Relaxed structures from a DFT study of an O vacancy near the interface of amorphous Al2O3 on amorphous InGa3Zn2O8

They can include metastable forms and reference structures, such as a clean host or a free molecule. Learned potentials proposed many of the starting structures, and made any amorphous part.

A periodic cell (Al52Ga30In10O157Zn20, charge +2), relaxed in HSE06:
269
Lattice="11 0 0 0 11 0 0 0 25.3497" pbc="T T T"
Ga 8.343 3.887 0.185
O 7.793 9.374 0.248
O 0.264 9.891 0.271
In 2.516 3.891 0.394
Zn 7.194 0.254 0.591
Zn 3.575 0.689 0.674
O 5.575 7.18 0.695
Ga 9.544 9.114 0.919
Ga 5.531 5.227 0.978
Ga 3.45 7.314 0.988
O 3.673 5.445 1.125
O 5.777 3.182 1.203
O 8.901 5.455 1.153
In 10.936 6.183 1.205
O 1.504 7.694 1.177
O 9.024 2.846 1.556
Zn 10.96 2.881 1.615
O 0.37 0.998 1.69
O 2.966 2.306 1.689
Zn 1.481 9.645 1.841
O 3.306 10.16 1.813
O 9.002 10.48 2.217
O 6.271 0.38 2.305
O 9.864 7.793 2.305
O 0.708 4.495 2.357
Ga 6.086 2.155 2.655
Zn 8.275 6.467 2.723
O 5.986 5.523 2.816
O 3.932 7.795 2.787
Ga 10.34 0.385 3.07
Zn 8.722 3.806 3.145
O 7.224 8.011 3.14
Ga 5.603 7.289 3.403
Ga 2.865 2.035 3.471
Ga 3.915 9.908 3.503
In 7.345 10.012 3.521
O 0.43 9.842 3.556
O 4.675 2.628 3.895
O 7.375 2.58 3.891
Ga 10.694 8.112 3.926
Zn 4.793 4.663 4.013
O 0.913 6.741 3.968
Ga 1.224 4.826 4.086
O 3.007 0.413 4.261
O 10.091 1.762 4.287
O 8.749 5.307 4.269
Zn 2.776 7.135 4.335
O 5.474 9.679 4.467
O 1.767 2.936 4.608
O 3.068 5.203 4.715
O 3.012 8.917 5.018
Zn 1.609 10.301 5.027
Ga 8.352 1.57 5.112
O 8.589 10.7 5.09
O 5.146 7.098 5.252
Ga 5.425 2.506 5.608
O 10.08 8.182 5.627
Zn 10.89 2.776 5.837
O 5.936 4.267 5.759
O 0.516 4.689 5.842
O 6.607 1.179 5.922
Ga 4.629 8.772 5.976
In 7.98 4.961 6.161
O 8.846 2.83 6.465
In 2.438 3.978 6.518
Zn 10.876 6.492 6.492
Zn 4.963 5.812 6.709
In 9.224 9.648 6.828
O 1.133 10.576 6.819
O 4.021 2.363 6.861
O 4.526 10.436 7.018
Zn 2.532 0.869 7.193
O 1.495 7.368 7.158
Ga 6.313 10.894 7.17
O 9.37 5.759 7.406
O 7.217 9.329 7.388
O 1.242 2.412 7.48
O 6.61 5.931 7.751
O 4.502 8.033 7.817
Ga 1.09 9.014 7.777
O 3.477 5.169 7.86
O 9.45 0.294 8.248
In 8.456 2.155 8.443
Zn 2.836 7.003 8.468
O 10.373 8.819 8.458
O 6.369 1.216 8.554
Ga 4.687 2.044 8.622
In 6.424 7.848 8.849
Ga 4.118 9.766 8.758
O 3.453 0.765 9.054
Zn 9.478 5.029 9.144
O 2.348 9.329 9.105
Ga 0.816 2.57 9.291
Ga 6.294 4.854 9.255
O 10.108 3.112 9.445
O 7.791 3.907 9.419
O 4.945 3.559 9.537
O 5.64 9.682 9.822
Ga 3.562 4.767 9.916
Ga 9.812 7.889 9.938
O 1.938 3.814 9.985
O 5.257 6.155 10.046
O 8.063 7.355 9.992
Ga 9.902 0.036 10.057
O 10.555 6.25 10.264
O 2.689 6.489 10.346
Zn 2.227 10.885 10.347
Zn 6.597 0.347 10.384
O 0.628 0.966 10.471
O 8.414 1.11 10.504
O 9.977 9.461 11.05
In 1.081 5.281 11.281
In 9.05 2.817 11.58
O 3.281 9.943 11.607
Zn 7.741 6.474 11.734
Ga 4.276 6.645 11.735
O 5.594 1.118 11.863
O 3.604 4.878 11.938
O 10.965 3.399 12.083
O 8.197 4.653 12.158
O 5.96 7.221 12.304
Zn 4.909 10.393 12.382
Ga 0.683 1.397 12.667
O 9.959 0.908 12.783
Ga 2.241 9.109 12.839
Ga 9.844 9.176 12.933
O 8.444 7.952 13
O 3.38 7.644 13.098
O 0.564 8.307 13.114
Ga 6.157 2.031 13.317
O 0.667 5.562 13.278
O 1.537 10.82 13.437
O 7.979 2.268 13.582
O 5.958 3.81 13.635
Zn 4.078 4.227 13.622
Ga 6.72 8.222 13.638
O 6.266 10.04 13.728
Al 7.811 4.186 13.821
O 1.307 2.559 13.913
Al 0.141 3.974 13.862
Al 0.624 6.968 14.298
O 9.605 10.025 14.541
Ga 9.302 0.956 14.578
O 9.5 4.084 14.593
O 7.447 5.685 14.778
Al 3.666 7.484 14.922
O 5.415 1.432 14.979
O 4.162 5.717 15.01
O 3.224 9.363 15.025
O 5.721 7.632 15.123
Al 1.839 10.536 15.166
O 2.018 6.781 15.29
Al 6.311 10.925 15.285
O 3.26 3.434 15.394
O 10.275 7.255 15.367
Al 5.833 5.788 15.625
Al 1.474 2.502 15.728
O 0.84 4.246 15.679
O 7.901 0.435 15.842
O 10.462 1.915 15.809
Al 2.509 5.1 15.803
Al 8.714 6.498 15.774
O 2.289 0.973 15.993
Al 9.915 8.975 16.006
Al 4.741 2.727 16.102
O 8.215 8.225 16.106
O 0.616 9.666 16.085
Al 9.737 3.54 16.361
O 5.798 4.13 16.454
O 5.659 9.823 16.463
Al 3.991 9.408 16.691
Al 6.551 8.239 16.757
O 8.951 5.166 16.937
O 3.946 7.683 16.911
O 8.073 2.864 16.966
O 6.65 6.382 17.185
Al 7.291 4.411 17.384
Al 7.952 1.197 17.463
O 4.347 1.949 17.602
O 2.567 5.281 17.551
O 2.863 10.232 17.623
O 1.57 2.581 17.706
Al 1.134 9.633 17.802
Al 2.712 1.06 17.893
O 10.363 3.481 18.144
Al 2.84 6.959 18.102
O 10.199 9.118 18.107
O 1.408 7.964 18.236
O 6.547 0.593 18.325
O 9.394 0.822 18.418
Al 1.228 4.331 18.355
Al 10.954 1.817 18.506
O 6.843 8.544 18.473
O 0.914 0.235 18.574
O 0.155 5.73 18.578
Al 9.492 5.066 18.938
Al 7.269 6.837 18.937
Al 10.771 7.436 18.959
O 7.53 4.788 19.09
O 9.019 6.867 19.054
Al 5.174 1.558 19.181
Al 9.503 10.281 19.328
Al 6.394 10.044 19.449
O 3.434 0.965 19.63
O 4.707 9.371 19.593
O 3.507 6.782 19.707
O 1.95 4.245 20.044
O 6.002 2.906 20.117
O 5.995 6.448 20.108
O 0.517 1.929 20.218
O 8.019 10.13 20.205
Al 1.02 0.179 20.468
Al 6.178 4.7 20.532
O 5.731 0.465 20.615
Al 4.925 7.852 20.582
O 2.133 9.768 20.577
Al 3.812 10.497 20.646
O 9.824 4.704 20.659
O 0.207 7.507 20.672
Al 2.998 5.505 20.796
O 10.481 10.35 20.761
Al 1.365 3.042 21.227
O 4.41 4.596 21.385
Al 6.62 1.81 21.464
Al 0.087 5.829 21.522
Al 1.759 8.162 21.512
O 6.285 8.692 21.475
O 3.63 8.192 21.848
O 1.846 6.266 21.883
Al 7.675 9.598 21.863
O 8.295 2.347 21.956
O 7.226 4.87 22.03
Al 8.911 4.206 22.125
O 2.731 2.446 22.236
O 1.045 0.426 22.263
O 0.484 4.01 22.366
O 3.955 10.937 22.466
Al 4.181 3.371 22.644
Al 10.672 10.185 22.579
O 9.145 9.059 22.701
O 7.166 0.111 22.83
O 5.66 2.418 22.836
O 9.832 6.029 22.764
Al 2.525 0.824 23.024
O 0.866 8.836 23.024
Al 6.615 5.767 23.437
O 5.056 6.412 23.398
Al 8.506 1.381 23.457
Al 9.296 7.477 23.531
Al 4.243 7.917 23.453
Al 5.432 10.81 23.469
O 10 0.476 23.863
O 9.308 3.743 23.911
Al 0.073 3.966 24.038
O 7.622 7.121 24.014
O 5.44 9.144 24.085
O 4.081 3.439 24.41
O 2.941 8.032 24.638
O 2.157 0.533 24.686
Al 5.751 2.606 24.756
O 6.662 4.582 24.82
Al 1.103 8.386 24.765
O 5.232 0.81 24.938
O 7.55 1.935 24.853
O 0.585 2.591 25.023
O 0.941 5.142 25.008
O 10.302 7.714 24.98
Al 6.607 8.187 25.033
Al 0.434 0.745 25.19

A periodic cell (Al52Ga30In10O157Zn20, charge +2), relaxed in HSE06:
269
Lattice="11 0 0 0 11 0 0 0 25.3497" pbc="T T T"
Ga 8.325 3.866 0.174
O 7.778 9.342 0.24
O 0.221 9.854 0.26
In 2.525 3.893 0.4
Zn 7.353 0.267 0.714
Zn 3.527 0.637 0.678
O 5.543 7.191 0.741
Ga 9.518 9.07 0.905
Ga 5.51 5.258 1.041
Ga 3.41 7.333 1.078
O 5.73 3.202 1.236
O 8.855 5.415 1.211
O 3.643 5.452 1.193
In 10.9 6.147 1.223
O 1.46 7.673 1.216
O 9.037 2.797 1.507
Zn 10.984 2.858 1.615
O 0.336 0.954 1.673
O 2.925 2.288 1.696
Zn 1.43 9.662 1.846
O 3.289 10.071 1.793
O 8.912 10.475 2.182
O 6.256 0.397 2.341
O 9.824 7.771 2.309
O 0.667 4.484 2.433
Ga 6.014 2.166 2.688
Zn 8.212 6.493 2.747
O 5.897 5.58 2.923
O 3.853 7.79 2.941
Ga 10.269 0.356 3.036
Zn 8.719 3.807 3.06
O 7.157 7.992 3.303
Ga 2.811 2.021 3.481
O 0.376 9.844 3.549
Ga 3.816 9.824 3.534
Ga 5.519 7.323 3.635
In 7.244 10.005 3.588
O 4.609 2.623 3.949
O 7.319 2.659 3.883
Ga 10.672 8.11 3.925
Zn 4.687 4.646 4.024
O 0.89 6.724 4.095
O 2.909 0.366 4.173
O 10.001 1.784 4.199
Ga 1.231 4.821 4.159
O 8.765 5.281 4.224
Zn 2.719 7.149 4.613
O 5.358 9.666 4.552
O 1.714 2.898 4.65
O 3.033 5.172 4.869
O 8.556 10.742 5.049
Ga 8.263 1.59 5.065
Zn 1.525 10.447 5.084
O 2.875 8.984 5.202
O 4.972 7.194 5.483
Zn 10.772 2.841 5.646
O 9.976 8.14 5.581
Ga 5.361 2.534 5.678
O 5.873 4.319 5.789
O 6.546 1.191 5.916
O 0.503 4.619 5.941
In 7.887 4.926 6.044
Ga 4.459 8.911 6.197
O 8.798 2.827 6.428
Zn 10.781 6.473 6.418
In 2.391 3.833 6.665
O 0.54 10.422 6.676
Zn 4.825 5.775 6.813
In 9.312 9.757 6.779
O 4.052 2.462 6.971
O 1.468 7.216 7.204
Ga 6.297 10.939 7.23
O 9.207 5.792 7.28
O 4.538 10.469 7.303
O 7.259 9.404 7.356
Ga 0.952 8.868 7.66
O 1.317 2.307 7.796
O 6.45 5.984 7.876
Zn 1.726 0.483 8.003
O 3.367 5.15 8.056
O 4.332 8.127 8.138
O 10.249 8.644 8.335
O 9.465 0.351 8.369
In 8.445 2.185 8.417
O 6.404 1.273 8.585
Zn 2.748 6.968 8.648
Ga 4.626 1.964 8.671
In 6.403 7.989 8.724
O 2.11 9.778 8.758
Zn 9.336 5.165 9.018
Ga 3.962 9.865 9.186
Ga 6.196 4.887 9.333
O 10.052 3.3 9.353
Ga 0.746 2.707 9.516
O 7.724 3.956 9.482
O 3.625 0.787 9.633
O 4.946 3.494 9.616
Ga 9.654 8.021 9.908
O 7.909 7.481 9.983
O 5.808 9.715 9.992
O 1.835 4.034 10.13
Ga 3.575 4.648 10.063
Ga 9.897 0.197 10.191
O 5.014 6.073 10.204
O 10.178 6.308 10.356
Zn 6.576 0.483 10.462
O 0.517 1.177 10.605
O 8.383 1.262 10.602
O 2.093 6.989 10.566
O 9.961 9.532 10.988
O 3.547 9.478 11.178
In 8.868 3.158 11.336
In 0.776 5.434 11.283
Zn 3.513 0.397 11.706
Zn 7.998 6.632 11.747
Ga 2.299 8.301 11.888
O 5.396 0.99 11.952
O 3.648 4.853 11.986
Ga 4.678 6.408 12.028
Zn 5.464 9.294 11.971
O 10.71 3.629 12.06
O 7.97 4.784 12.194
O 6.18 7.422 12.391
Ga 0.722 1.314 12.551
O 10.132 0.474 12.884
Ga 10.001 9.416 12.917
O 3.554 7.506 13.023
O 8.728 7.975 13.008
O 0.762 8.45 13.035
O 2.077 0.099 13.077
Ga 6.167 1.899 13.328
O 0.623 5.671 13.309
O 8.018 2.235 13.496
O 5.906 3.685 13.629
Zn 4.003 4.065 13.654
O 6.466 9.922 13.696
O 1.15 2.596 13.781
Al 0.055 4.055 13.834
Al 7.726 4.136 13.82
Ga 7.134 8.183 13.973
Al 0.695 7.119 14.281
Ga 9.309 0.876 14.595
O 9.429 4.201 14.627
O 9.544 9.95 14.661
O 7.379 5.635 14.776
Al 2.045 10.466 14.836
Al 3.733 7.492 14.868
O 5.41 1.338 14.978
O 4.153 5.657 14.968
O 3.406 9.33 14.996
O 5.707 7.556 15.123
Al 6.327 10.829 15.228
O 3.231 3.36 15.347
O 2.08 6.809 15.253
O 10.336 7.218 15.386
Al 1.425 2.449 15.614
O 0.843 4.229 15.616
Al 8.808 6.33 15.643
O 10.425 1.932 15.749
Al 5.787 5.742 15.661
O 7.87 0.456 15.815
O 2.23 0.896 15.838
Al 2.491 5.096 15.756
O 8.123 8.062 15.888
O 0.768 9.584 15.857
Al 9.981 8.908 16.016
Al 4.736 2.661 16.065
Al 9.695 3.516 16.368
O 5.774 4.069 16.446
O 5.734 9.758 16.462
Al 4.051 9.38 16.665
Al 6.518 8.127 16.763
O 3.999 7.657 16.94
O 8.05 2.857 16.981
O 8.933 5.146 16.959
O 6.585 6.3 17.239
Al 7.925 1.178 17.442
Al 7.253 4.404 17.405
O 2.563 5.258 17.508
O 4.329 1.907 17.568
O 1.563 2.525 17.625
Al 1.218 9.628 17.598
O 2.932 10.232 17.581
Al 2.708 1.026 17.823
O 10.165 9.095 17.923
O 10.376 3.446 18.118
Al 2.844 6.941 18.077
O 1.407 7.971 18.155
O 6.533 0.57 18.317
Al 1.232 4.286 18.309
O 9.392 0.788 18.362
O 6.897 8.501 18.447
O 0.915 0.166 18.482
Al 10.965 1.767 18.45
O 0.164 5.698 18.534
Al 9.498 5.046 18.922
Al 10.802 7.406 18.902
Al 7.28 6.795 18.957
O 9.039 6.855 19.046
O 7.536 4.768 19.113
Al 5.152 1.531 19.161
Al 9.505 10.234 19.248
Al 6.404 10.011 19.413
O 3.416 0.938 19.6
O 4.728 9.33 19.588
O 3.469 6.757 19.701
O 1.935 4.197 20.013
O 5.977 2.883 20.108
O 5.98 6.419 20.111
O 0.538 1.863 20.155
O 8.029 10.111 20.173
Al 1.045 0.11 20.398
Al 6.16 4.674 20.544
O 5.711 0.437 20.599
O 9.825 4.676 20.64
O 0.241 7.474 20.616
Al 4.921 7.822 20.595
O 2.174 9.727 20.57
Al 3.841 10.488 20.629
O 10.506 10.264 20.673
Al 2.973 5.465 20.778
Al 1.341 2.989 21.2
O 4.389 4.573 21.387
Al 6.59 1.787 21.463
Al 0.075 5.809 21.495
Al 1.775 8.124 21.494
O 6.298 8.647 21.468
Al 7.667 9.582 21.838
O 1.828 6.215 21.88
O 3.63 8.128 21.866
O 8.27 2.324 21.96
O 7.212 4.848 22.04
Al 8.904 4.189 22.117
O 1.028 0.383 22.207
O 2.71 2.409 22.227
O 0.456 3.95 22.352
Al 10.672 10.143 22.522
O 3.951 10.91 22.461
Al 4.154 3.344 22.644
O 9.815 6.023 22.725
O 9.14 9.037 22.672
O 7.139 0.084 22.82
O 5.64 2.403 22.84
Al 2.499 0.776 23.001
O 0.858 8.794 23.01
Al 8.467 1.333 23.449
O 5.045 6.383 23.449
Al 6.603 5.736 23.458
Al 9.277 7.456 23.516
Al 4.212 7.877 23.488
Al 5.407 10.796 23.504
O 9.981 0.447 23.831
O 9.293 3.754 23.91
Al 0.064 3.921 24.033
O 7.609 7.096 24.027
O 5.407 9.12 24.094
O 4.06 3.441 24.41
O 2.118 0.482 24.663
O 2.912 7.995 24.678
Al 5.715 2.583 24.779
Al 1.08 8.353 24.767
O 5.165 0.816 24.945
O 7.524 1.894 24.862
O 6.645 4.568 24.854
O 0.566 2.551 25.018
O 0.911 5.095 25.035
O 10.285 7.664 24.974
Al 6.576 8.167 25.037
Al 0.398 0.711 25.164

A periodic cell (Al52Ga30In10O157Zn20, charge +1, net moment 1 μB), relaxed in HSE06:
269
Lattice="11 0 0 0 11 0 0 0 25.3497" pbc="T T T"
Ga 8.35 3.945 0.189
O 7.812 9.371 0.216
O 0.267 9.918 0.27
In 2.521 3.911 0.366
Zn 7.398 0.296 0.682
Zn 3.574 0.709 0.696
O 5.581 7.189 0.652
Ga 9.551 9.127 0.89
Ga 5.524 5.244 0.971
Ga 3.461 7.343 0.974
O 3.667 5.472 1.099
O 8.899 5.523 1.103
O 5.763 3.21 1.2
In 10.94 6.223 1.2
O 1.514 7.731 1.161
O 9.009 2.897 1.556
Zn 10.953 2.917 1.626
O 0.338 1.027 1.704
O 2.953 2.341 1.68
O 3.277 10.176 1.814
Zn 1.448 9.687 1.862
O 8.949 10.562 2.123
O 6.237 0.406 2.259
O 0.674 4.546 2.347
O 9.843 7.835 2.291
Ga 6.032 2.17 2.653
Zn 8.254 6.471 2.71
O 5.959 5.554 2.812
O 3.933 7.822 2.763
Ga 10.266 0.431 3.075
O 7.207 8.034 3.13
Zn 8.714 3.771 3.202
Ga 5.585 7.317 3.42
Ga 2.816 2.077 3.464
Ga 3.87 9.949 3.512
In 7.278 10.04 3.478
O 0.364 9.892 3.559
O 4.634 2.634 3.901
O 7.315 2.58 3.89
O 0.915 6.808 3.925
Ga 10.667 8.146 3.915
Zn 4.778 4.672 4.013
Ga 1.204 4.889 4.066
O 2.932 0.447 4.232
O 10.017 1.857 4.246
O 8.688 5.322 4.258
Zn 2.783 7.18 4.308
O 5.431 9.732 4.458
O 1.718 3.008 4.564
O 3.05 5.251 4.692
O 8.584 10.743 4.949
O 2.977 8.959 5.011
Zn 1.565 10.331 5.043
Ga 8.296 1.602 5.136
O 5.091 7.167 5.245
Ga 5.377 2.514 5.628
O 10 8.18 5.594
Zn 10.81 2.869 5.813
O 5.868 4.288 5.754
O 0.474 4.777 5.806
O 6.579 1.2 5.971
Ga 4.596 8.848 6.009
In 7.902 5.016 6.169
O 8.79 2.914 6.433
In 2.388 4.025 6.498
Zn 10.821 6.527 6.516
Zn 4.852 5.87 6.676
In 9.066 9.631 6.7
O 1.063 10.627 6.815
O 3.955 2.401 6.86
O 4.469 10.505 7.043
Zn 2.419 0.928 7.257
O 1.324 7.468 7.292
O 7.067 9.288 7.265
Ga 6.268 10.935 7.261
O 1.147 2.496 7.362
O 9.284 5.852 7.4
O 6.503 6.026 7.684
O 3.384 5.244 7.832
O 4.374 8.099 7.82
Ga 1.004 9.142 7.879
O 9.043 0.314 7.983
In 8.34 2.231 8.432
Zn 2.745 7.059 8.516
O 10.227 9.083 8.531
O 6.277 1.278 8.602
Ga 4.602 2.086 8.633
In 6.313 7.892 8.839
Ga 4.011 9.848 8.8
O 3.37 0.819 9.082
Zn 9.357 5.075 9.135
Ga 0.683 2.574 9.178
O 7.657 4.01 9.24
Ga 6.159 4.944 9.181
O 2.265 9.395 9.194
O 9.997 3.181 9.422
O 4.848 3.631 9.5
Ga 9.822 10.891 9.69
O 0.449 0.805 9.769
O 5.607 9.746 9.765
O 1.823 3.808 9.902
Ga 3.43 4.745 9.946
Ga 9.69 7.931 9.922
O 5.195 6.276 10.011
O 7.962 7.352 9.971
O 10.468 6.319 10.199
Zn 6.6 0.368 10.409
O 8.447 1.05 10.427
O 2.601 6.449 10.384
Zn 2.111 0.08 10.49
O 9.865 9.473 11.013
In 0.93 5.296 11.232
In 9.209 2.645 11.62
O 3.266 9.97 11.606
Zn 7.721 6.366 11.705
Ga 4.282 6.616 11.75
O 5.62 1.087 11.918
O 3.719 4.834 11.909
O 10.934 3.617 12.044
O 8.184 4.533 12.101
O 5.973 7.124 12.343
Zn 4.871 10.399 12.455
O 10.195 1.016 12.818
Ga 1.032 1.13 12.811
Ga 2.249 9.064 12.811
Ga 9.844 9.082 12.833
O 8.451 7.862 12.983
O 0.575 8.223 13.009
O 3.426 7.656 13.137
O 0.902 5.515 13.311
Ga 6.217 1.972 13.37
O 8.052 2.178 13.587
Zn 4.133 4.205 13.615
Ga 6.735 8.172 13.625
O 6.015 3.744 13.7
O 1.669 10.595 13.727
Al 0.205 3.952 13.808
Al 7.87 4.132 13.79
O 6.273 9.985 13.758
O 1.332 2.539 13.923
Al 0.742 6.937 14.261
O 9.646 9.996 14.41
Ga 9.394 0.95 14.555
O 9.561 4.059 14.57
O 7.502 5.624 14.777
O 5.475 1.375 15.03
O 4.213 5.703 15.015
Al 3.752 7.486 14.989
O 5.813 7.589 15.163
O 3.425 9.278 15.224
O 10.33 7.202 15.25
Al 6.362 10.857 15.329
O 3.308 3.417 15.39
O 2.08 6.797 15.352
Al 2.033 10.379 15.446
Al 5.89 5.746 15.636
Al 1.483 2.472 15.729
O 0.866 4.219 15.711
Al 8.796 6.432 15.733
O 7.981 0.368 15.843
O 10.521 1.887 15.842
Al 2.546 5.076 15.803
Al 9.968 8.923 15.803
O 2.33 0.975 16.032
Al 4.78 2.7 16.113
O 8.333 8.176 16.12
O 0.594 9.597 16.17
Al 9.815 3.527 16.35
O 5.837 4.102 16.487
O 5.768 9.762 16.55
Al 6.671 8.187 16.78
O 8.134 2.832 16.944
O 9.028 5.139 16.936
Al 4.127 9.306 16.938
O 4.069 7.574 17.034
O 6.747 6.337 17.194
Al 7.359 4.376 17.376
Al 8.004 1.161 17.456
O 4.377 1.918 17.613
O 2.605 5.222 17.562
O 2.812 10.187 17.552
O 1.597 2.562 17.742
Al 2.724 1.043 17.9
Al 1.086 9.566 17.907
Al 2.872 6.882 18.128
O 10.395 3.462 18.168
O 6.601 0.57 18.345
O 1.466 7.903 18.293
O 10.297 9.079 18.344
O 9.437 0.804 18.433
Al 1.266 4.297 18.374
Al 10.988 1.799 18.519
O 6.928 8.489 18.51
O 0.949 0.223 18.609
O 0.206 5.699 18.638
Al 9.546 5.017 18.969
Al 7.325 6.776 18.956
Al 10.802 7.406 19.031
O 7.574 4.727 19.098
O 9.063 6.8 19.11
Al 5.21 1.506 19.17
Al 9.545 10.296 19.393
O 4.689 9.336 19.468
Al 6.434 9.967 19.503
O 3.455 0.914 19.619
O 3.546 6.731 19.735
O 6.025 2.848 20.134
O 1.989 4.226 20.074
O 6.031 6.403 20.109
O 0.539 1.927 20.242
O 8.054 10.189 20.242
Al 1.05 0.184 20.497
Al 6.206 4.648 20.523
Al 4.933 7.812 20.513
O 5.712 0.401 20.615
O 2.14 9.751 20.579
Al 3.843 10.451 20.641
O 9.861 4.663 20.701
O 0.232 7.47 20.743
Al 3.034 5.474 20.834
O 10.5 10.392 20.83
Al 1.399 3.025 21.248
O 6.307 8.749 21.31
O 4.453 4.561 21.389
Al 6.633 1.739 21.472
Al 1.779 8.155 21.529
Al 0.135 5.792 21.572
O 3.675 8.231 21.808
O 1.907 6.262 21.925
Al 7.691 9.609 21.87
O 8.305 2.327 21.951
O 7.243 4.848 22.029
Al 8.904 4.156 22.119
O 2.769 2.424 22.242
O 1.078 0.433 22.293
O 0.552 4.013 22.395
O 3.968 10.917 22.475
Al 4.218 3.342 22.642
Al 10.693 10.204 22.611
O 9.153 9.06 22.713
O 7.168 0.123 22.82
O 5.683 2.38 22.844
O 9.882 6.002 22.817
Al 2.557 0.816 23.048
O 0.891 8.852 23.036
O 5.075 6.433 23.337
Al 6.623 5.764 23.418
Al 4.262 7.935 23.424
Al 8.521 1.405 23.473
Al 9.322 7.471 23.527
Al 5.438 10.841 23.493
O 10.007 0.494 23.883
O 9.309 3.703 23.905
Al 0.069 3.996 24.046
O 7.633 7.124 23.973
O 5.487 9.146 24.024
O 4.104 3.462 24.4
O 2.969 8.059 24.62
O 2.157 0.555 24.707
Al 5.751 2.589 24.772
O 6.671 4.597 24.814
Al 1.125 8.415 24.771
O 5.185 0.835 24.935
O 7.55 1.918 24.87
O 0.588 2.622 25.036
O 0.942 5.171 25.008
O 10.32 7.739 24.974
Al 6.628 8.192 25.005
Al 0.439 0.777 25.206
